Relaxed surfaces of BeSiN2 (Pna21)

Miller indices refer to the conventional cell with roughly a = 5.0 Å, b = 5.7 Å, c = 4.7 Å. A slab's termination, or an adsorbate's site, needn't be the most stable one. Unless it was free, the lattice is the bulk crystal's, which may come from another functional.

A (010) slab with H2O added as an adsorbate (Be16H2N32OSi16), relaxed in r2SCAN with the first 40 atoms held:
67
Lattice="4.6729 4.9707 0 -4.6729 4.9707 0 0 0 23.8031" pbc="T T F"
N -0.657 4.57 5.611
N 4.016 4.57 5.611
N 1.71 2.926 5.682
N 1.71 7.897 5.682
Be -2.223 4.422 5.813
Be 2.45 4.422 5.813
Si 0.075 3.14 5.862
Si 0.075 8.111 5.862
Be -0.018 0.43 6.973
N -0.605 2.064 7.012
Be -0.018 5.401 6.973
Si -2.355 7.012 7.024
N -0.605 7.035 7.012
Si 2.318 7.012 7.024
N -2.915 5.377 7.067
N 1.758 5.377 7.067
Be -0.003 2.887 8.526
N 1.772 2.883 8.478
Si -2.346 4.531 8.501
Si 2.327 4.531 8.501
N -0.597 4.562 8.518
N 4.075 4.562 8.518
Be -0.003 7.858 8.526
N 1.772 7.854 8.478
Si -0.01 0.407 9.929
N -0.569 2.05 9.949
N -2.934 5.349 9.917
N 1.739 5.349 9.917
Si -0.01 5.378 9.929
Be -2.344 7.029 9.931
N -0.569 7.021 9.949
Be 2.329 7.029 9.931
Si -0.01 2.893 11.375
N 1.739 2.863 11.387
Be -2.344 4.543 11.372
N -0.569 4.536 11.354
Be 2.329 4.543 11.372
N 4.104 4.536 11.354
N 1.739 7.834 11.387
Si -0.01 7.863 11.375
Be -0.012 0.401 12.772
N -0.597 2.072 12.782
Be -0.001 5.372 12.831
N 1.772 5.362 12.818
Si -2.334 7.03 12.799
N -0.596 7.045 12.777
Si 2.326 7.004 12.794
N -2.906 5.382 12.854
N 1.755 2.891 14.232
Si -2.286 4.491 14.217
N 1.769 7.862 14.226
Be -0.014 2.927 14.328
Si 2.287 4.546 14.292
N 4.064 4.532 14.265
N -0.578 4.557 14.317
Be -0.014 7.832 14.331
Si -0.006 0.628 15.417
Be -2.154 6.991 15.443
Be 2.43 6.877 15.466
N -2.967 5.396 15.634
N 1.723 5.413 15.631
N -0.616 7.045 15.649
N -0.661 2.07 15.684
Si 0.017 5.494 15.74
H -2.587 5.019 16.507
O -0.59 4.693 17.073
H -0.345 5.111 17.901

A (010) slab with H2O added as an adsorbate (Be16H2N32OSi16), relaxed in r2SCAN with the first 40 atoms held:
67
Lattice="4.6729 4.9707 0 -4.6729 4.9707 0 0 0 23.8031" pbc="T T F"
N -0.657 4.57 5.611
N 4.016 4.57 5.611
N 1.71 2.926 5.682
N 1.71 7.897 5.682
Be -2.223 4.422 5.813
Be 2.45 4.422 5.813
Si 0.075 3.14 5.862
Si 0.075 8.111 5.862
Be -0.018 0.43 6.973
N -0.605 2.064 7.012
Be -0.018 5.401 6.973
Si -2.355 7.012 7.024
N -0.605 7.035 7.012
Si 2.318 7.012 7.024
N -2.915 5.377 7.067
N 1.758 5.377 7.067
Be -0.003 2.887 8.526
N 1.772 2.883 8.478
Si -2.346 4.531 8.501
Si 2.327 4.531 8.501
N -0.597 4.562 8.518
N 4.075 4.562 8.518
Be -0.003 7.858 8.526
N 1.772 7.854 8.478
Si -0.01 0.407 9.929
N -0.569 2.05 9.949
N -2.934 5.349 9.917
N 1.739 5.349 9.917
Si -0.01 5.378 9.929
Be -2.344 7.029 9.931
N -0.569 7.021 9.949
Be 2.329 7.029 9.931
Si -0.01 2.893 11.375
N 1.739 2.863 11.387
Be -2.344 4.543 11.372
N -0.569 4.536 11.354
Be 2.329 4.543 11.372
N 4.104 4.536 11.354
N 1.739 7.834 11.387
Si -0.01 7.863 11.375
Be 0.001 0.401 12.771
N -0.599 2.077 12.788
N -2.901 5.367 12.828
Be -0.007 5.377 12.771
N 1.766 5.378 12.821
Si -2.348 7.019 12.817
N -0.597 7.048 12.786
Si 2.326 7.022 12.801
N 1.747 2.897 14.222
N 1.769 7.861 14.241
Be -0.009 2.913 14.301
Si -2.355 4.537 14.289
N -0.604 4.549 14.297
Si 2.308 4.517 14.257
N 4.059 4.553 14.273
Be -0.024 7.883 14.331
Si 0.083 0.626 15.43
Si 0.072 5.653 15.418
Be 2.45 6.907 15.494
N -2.965 5.393 15.637
N 1.714 5.397 15.627
N -0.643 2.068 15.722
Be -2.269 6.992 15.736
N -0.632 7.078 15.703
H 0.671 2.676 16.801
H 1.788 3.775 16.938
O 1.64 2.814 17.018

A (010) slab with H2O added as an adsorbate (Be16H2N32OSi16), relaxed in r2SCAN with the first 40 atoms held:
67
Lattice="4.6729 4.9707 0 -4.6729 4.9707 0 0 0 23.8031" pbc="T T F"
N -0.657 4.57 5.611
N 4.016 4.57 5.611
N 1.71 2.926 5.682
N 1.71 7.897 5.682
Be -2.223 4.422 5.813
Be 2.45 4.422 5.813
Si 0.075 3.14 5.862
Si 0.075 8.111 5.862
Be -0.018 0.43 6.973
N -0.605 2.064 7.012
Be -0.018 5.401 6.973
Si -2.355 7.012 7.024
N -0.605 7.035 7.012
Si 2.318 7.012 7.024
N -2.915 5.377 7.067
N 1.758 5.377 7.067
Be -0.003 2.887 8.526
N 1.772 2.883 8.478
Si -2.346 4.531 8.501
Si 2.327 4.531 8.501
N -0.597 4.562 8.518
N 4.075 4.562 8.518
Be -0.003 7.858 8.526
N 1.772 7.854 8.478
Si -0.01 0.407 9.929
N -0.569 2.05 9.949
N -2.934 5.349 9.917
N 1.739 5.349 9.917
Si -0.01 5.378 9.929
Be -2.344 7.029 9.931
N -0.569 7.021 9.949
Be 2.329 7.029 9.931
Si -0.01 2.893 11.375
N 1.739 2.863 11.387
Be -2.344 4.543 11.372
N -0.569 4.536 11.354
Be 2.329 4.543 11.372
N 4.104 4.536 11.354
N 1.739 7.834 11.387
Si -0.01 7.863 11.375
Be -0.009 0.402 12.776
N -0.598 2.074 12.783
N -2.905 5.375 12.835
Be -0.003 5.369 12.81
N 1.775 5.363 12.831
Si -2.338 7.023 12.796
N -0.597 7.047 12.78
Si 2.326 7.009 12.798
N 1.756 2.891 14.231
Si -2.329 4.509 14.246
N 1.768 7.856 14.233
Be -0.02 2.916 14.321
Si 2.308 4.536 14.297
N 4.074 4.548 14.287
N -0.595 4.552 14.297
Be -0.016 7.861 14.331
Si 0.081 0.636 15.436
Be -2.186 6.941 15.442
Be 2.445 6.871 15.47
N 1.702 5.395 15.649
Si 0.025 5.542 15.603
N -0.651 2.06 15.692
N -2.93 5.384 15.653
N -0.631 7.061 15.653
H -1.81 4.911 16.719
O -0.819 4.771 17.054
H -0.71 5.389 17.791
